Relaxed structures: bilayer HfNI

The layers stand free in vacuum.

One layer alone (2 Hf, 2 I and 2 N atoms), relaxed in r2SCAN+rVV10:
6
Lattice="3.6874 0 0 -1.8437 3.1934 0 0 0 32.4" pbc="T T F"
I 0 0 17.991
Hf 0 2.129 20.186
N 1.844 1.064 20.586
N 0 2.129 22.316
Hf 1.844 1.064 22.716
I 0 0 24.91
